Relaxed crystal structures

Li2H3IO6 (Cm), relaxed in r2SCAN+D4:
{"group": "Cm", "cell": {"a": 5.205, "b": 9.152, "c": 4.987, "beta": 113.88}, "sites": [["I", "2a", 0, 0, 0], ["Li", "4b", 0.0017, 0.332, 0.0025], ["O", "2a", 0.4006, 0, 0.2429], ["O", "4b", 0.9457, 0.1521, 0.2442], ["O", "2a", 0.6168, 0, 0.8], ["O", "4b", 0.0715, 0.149, 0.7954], ["H", "2a", 0.4709, 0, 0.4655], ["H", "4b", 1.0048, 0.1358, 0.4626]]}

LiOH·H2O (Ima2), relaxed in r2SCAN+D4:
{"group": "Ima2", "cell": {"a": 6.802, "b": 3.15, "c": 8.327}, "sites": [["Li", "4a", 0, 0, 0], ["O", "4a", 0, 0, 0.6378], ["O", "4b", 0.25, 0.088, 0.8767], ["H", "4b", 0.25, 0.3943, 0.8851], ["H", "8c", 0.1101, 0.4666, 0.2168]]}

Li2H4TeO6 (C2/m), relaxed in r2SCAN+D4:
{"group": "C2/m", "cell": {"a": 5.277, "b": 9.204, "c": 4.491, "beta": 99.44}, "sites": [["Te", "2a", 0, 0, 0], ["Li", "4g", 0, 0.3435, 0], ["O", "4i", 0.7414, 0, 0.2395], ["O", "8j", 0.1914, 0.1557, 0.2382], ["H", "8j", 0.2203, 0.1228, 0.4511]]}

LiZn2O2(OH) (Cmc21), relaxed in r2SCAN+D4:
{"group": "Cmc2_1", "cell": {"a": 3.341, "b": 26.762, "c": 3.142}, "sites": [["Li", "4a", 0, 0.261, 0], ["Zn", "4a", 0, 0.1653, -0.0002], ["Zn", "4a", 0, 0.5817, 0.4972], ["O", "4a", 0, 0.2108, 0.5001], ["O", "4a", 0, 0.6252, 0.0003], ["O", "4a", 0, 0.0429, 0.4929], ["H", "4a", 0, 0.0186, 0.724]]}

LiH2PO4 (C2), relaxed in r2SCAN+D4:
{"group": "C2", "cell": {"a": 8.443, "b": 4.18, "c": 4.388, "beta": 100.9}, "sites": [["P", "2a", 0, 0, 0], ["Li", "2b", 0, 0.5257, 0.5], ["O", "4c", 0.1078, 0.2264, 0.2454], ["O", "4c", 0.1057, 0.8104, 0.8265], ["H", "4c", 0.2175, 0.2809, 0.1969]]}

Li2WO2(OH)4 (C2/m), relaxed in r2SCAN+D4:
{"group": "C2/m", "cell": {"a": 5.215, "b": 9.142, "c": 4.649, "beta": 101.47}, "sites": [["W", "2a", 0, 0, 0], ["Li", "4g", 0, 0.3405, 0], ["O", "4i", 0.7579, 0, 0.238], ["O", "8j", 0.2081, 0.154, 0.2353], ["H", "8j", 0.2251, 0.1334, 0.4449]]}

Li2H4TeO6 (C2/m), relaxed in optB88-vdW:
{"group": "C2/m", "cell": {"a": 5.325, "b": 9.328, "c": 4.526, "beta": 99.1}, "sites": [["Te", "2a", 0, 0, 0], ["Li", "4g", 0, 0.3428, 0], ["O", "4i", 0.7391, 0, 0.2418], ["O", "8j", 0.1926, 0.1566, 0.2381], ["H", "8j", 0.2214, 0.1226, 0.4509]]}

Li2H4TeO6 (C2/c), relaxed in r2SCAN+D4:
{"group": "C2/c", "cell": {"a": 5.288, "b": 9.169, "c": 8.902, "beta": 94.56}, "sites": [["Te", "4e", 0, 0.9744, 0.25], ["Li", "4e", 0, 0.2935, 0.25], ["Li", "4e", 0, 0.6359, 0.25], ["O", "8f", 0.8598, 0.1153, 0.3701], ["O", "8f", 0.3272, 0.9588, 0.3686], ["O", "8f", 0.8689, 0.8122, 0.3678], ["H", "8f", 0.2922, 0.9386, 0.4747], ["H", "8f", 0.9375, 0.8257, 0.4735]]}

Li2H4TeO6 (P1), relaxed in r2SCAN+D4:
{"group": "P1", "cell": {"a": 5.261, "b": 5.301, "c": 5.149, "alpha": 112.97, "beta": 94.58, "gamma": 120.02}, "sites": [["Te", "1a", 0, 0, 0], ["Li", "1a", 0.3253, 0.6463, 0.0262], ["Li", "1a", 0.6649, 0.318, 0.0014], ["O", "1a", 0.0778, 0.415, 0.2514], ["O", "1a", 0.3879, 0.1081, 0.2387], ["O", "1a", 0.7786, 0.796, 0.2275], ["O", "1a", 0.2057, 0.1493, 0.7591], ["O", "1a", 0.583, 0.8515, 0.7844], ["O", "1a", 0.9052, 0.5484, 0.7631], ["H", "1a", 0.4038, 0.1754, 0.4479], ["H", "1a", 0.9327, 0.9339, 0.4384], ["H", "1a", 0.4725, 0.6937, 0.5681], ["H", "1a", 0.9548, 0.5083, 0.5753]]}

LiH2AsO4 (C2), relaxed in r2SCAN+D4:
{"group": "C2", "cell": {"a": 8.746, "b": 4.279, "c": 4.514, "beta": 101.1}, "sites": [["As", "2a", 0, 0, 0], ["Li", "2b", 0, 0.5273, 0.5], ["O", "4c", 0.1114, 0.2445, 0.2636], ["O", "4c", 0.1114, 0.7953, 0.8146], ["H", "4c", 0.2172, 0.2896, 0.2118]]}

LiH2AsO4 (C2/m), relaxed in r2SCAN+D4:
{"group": "C2/m", "cell": {"a": 9.243, "b": 2.786, "c": 5.209, "beta": 94.06}, "sites": [["As", "2a", 0, 0, 0], ["Li", "2d", 0, 0.5, 0.5], ["O", "4i", 0.1042, 0, 0.7156], ["O", "4i", 0.6089, 0, 0.1506], ["H", "4i", 0.2088, 0, 0.767]]}

Li2H4SeO6 (C2/m), relaxed in r2SCAN+D4:
{"group": "C2/m", "cell": {"a": 5.121, "b": 8.938, "c": 4.41, "beta": 99.98}, "sites": [["Se", "2a", 0, 0, 0], ["Li", "4g", 0, 0.3411, 0], ["O", "4i", 0.7575, 0, 0.2289], ["O", "8j", 0.1862, 0.1498, 0.2324], ["H", "8j", 0.2038, 0.1166, 0.4493]]}

LiH2AsO4 (Pna21), relaxed in r2SCAN+D4:
{"group": "Pna2_1", "cell": {"a": 6.347, "b": 7.67, "c": 7.277}, "sites": [["Li", "4a", 0.0186, 0.2155, 0], ["H", "4a", 0.0143, 0.3631, 0.327], ["H", "4a", 0.021, 0.8792, 0.0568], ["As", "4a", 0.1999, 0.58, 0.1731], ["O", "4a", 0.0547, 0.0106, 0.5988], ["O", "4a", 0.0781, 0.3809, 0.1992], ["O", "4a", 0.0822, 0.6919, 0.0066], ["O", "4a", 0.2195, 0.6881, 0.3686]]}

LiH2AsO4 (C2/c), relaxed in r2SCAN+D4:
{"group": "C2/c", "cell": {"a": 9.423, "b": 5.92, "c": 4.881, "beta": 102.11}, "sites": [["As", "4e", 0, 0.1187, 0.25], ["Li", "4e", 0, 0.6142, 0.25], ["O", "8f", 0.1056, 0.1051, 0.6086], ["O", "8f", 0.1106, 0.3441, 0.1528], ["H", "8f", 0.2144, 0.337, 0.2403]]}
